Relaxed crystal structures

Ni2TaTe2 (C2/m), relaxed in r2SCAN+rVV10:
{"group": "C2/m", "cell": {"a": 16.987, "b": 3.581, "c": 6.535, "beta": 101.31}, "sites": [["Ni", "2a", 0, 0, 0], ["Ni", "2c", 0, 0, 0.5], ["Ta", "4i", 0.0723, 0.5, 0.288], ["Ni", "4i", 0.0716, 0.5, 0.7886], ["Te", "4i", 0.1541, 0, 0.0763], ["Te", "4i", 0.1538, 0, 0.585]]}

Ni2TaTe2 (C2/m), no spin, relaxed in r2SCAN+rVV10:
{"group": "C2/m", "cell": {"a": 19.885, "b": 3.682, "c": 6.002, "beta": 117.62}, "sites": [["Ta", "4i", 0.2987, 0, 0.2051], ["Ni", "4i", 0.3444, 0.5, 0.9723], ["Ni", "4i", 0.2793, 0, 0.6673], ["Te", "4i", 0.3688, 0.5, 0.6024], ["Te", "4i", 0.4374, 0, 0.199]]}

TaTe2 (P-3m1), relaxed in r2SCAN+rVV10:
{"group": "P-3m1", "cell": {"a": 3.701, "c": 6.912}, "sites": [["Ta", "1a", 0, 0, 0], ["Te", "2d", "1/3", "2/3", 0.2597]]}

Ta2Te (P4/nmm), relaxed in r2SCAN+rVV10:
{"group": "P4/nmm", "origin": 2, "cell": {"a": 3.447, "c": 10.877}, "sites": [["Ta", "2c", 0.25, 0.25, 0.0704], ["Ta", "2c", 0.25, 0.25, 0.7891], ["Te", "2c", 0.25, 0.25, 0.3513]]}

TaWTe (P4/nmm), relaxed in r2SCAN+rVV10:
{"group": "P4/nmm", "origin": 2, "cell": {"a": 3.358, "c": 10.981}, "sites": [["W", "2c", 0.25, 0.25, 0.0692], ["Ta", "2c", 0.25, 0.25, 0.796], ["Te", "2c", 0.25, 0.25, 0.3504]]}

TaVTe (P4/nmm), no spin, relaxed in r2SCAN+rVV10:
{"group": "P4/nmm", "origin": 2, "cell": {"a": 3.371, "c": 10.592}, "sites": [["V", "2c", 0.25, 0.25, 0.0646], ["Ta", "2c", 0.25, 0.25, 0.8048], ["Te", "2c", 0.25, 0.25, 0.3448]]}

Ta3Te2 (I4/mmm), relaxed in LDA:
{"group": "I4/mmm", "cell": {"a": 3.434, "c": 18.138}, "sites": [["Ta", "2a", 0, 0, 0], ["Ta", "4e", 0, 0, 0.4193], ["Te", "4e", 0, 0, 0.1643]]}

HfTa2Te2 (I4mm), relaxed in r2SCAN+rVV10:
{"group": "I4mm", "cell": {"a": 3.551, "c": 18.246}, "sites": [["Ta", "2a", 0, 0, 0], ["Ta", "2a", 0, 0, 0.4188], ["Hf", "2a", 0, 0, 0.5877], ["Te", "2a", 0, 0, 0.1662], ["Te", "2a", 0, 0, 0.8384]]}

Ta3Te2 (Cmme), relaxed in r2SCAN+rVV10:
{"group": "Cmme", "cell": {"a": 5.017, "b": 22.564, "c": 10.565}, "sites": [["Ta", "4e", 0.25, 0.25, 0], ["Ta", "4g", 0, 0.25, 0.2472], ["Ta", "8m", 0, 0.14, 0.0813], ["Ta", "8m", 0, 0.1876, 0.7916], ["Te", "8m", 0, 0.0674, 0.8653], ["Te", "8m", 0, 0.1427, 0.3573]]}

Ta3Te2 (P4/nmm), relaxed in r2SCAN+rVV10:
{"group": "P4/nmm", "origin": 2, "cell": {"a": 3.461, "c": 18.773}, "sites": [["Ta", "2c", 0.25, 0.25, 0.0407], ["Ta", "2c", 0.25, 0.25, 0.8783], ["Te", "2c", 0.25, 0.25, 0.2032], ["Ta", "2c", 0.25, 0.25, 0.4612], ["Te", "2c", 0.25, 0.25, 0.6222]]}
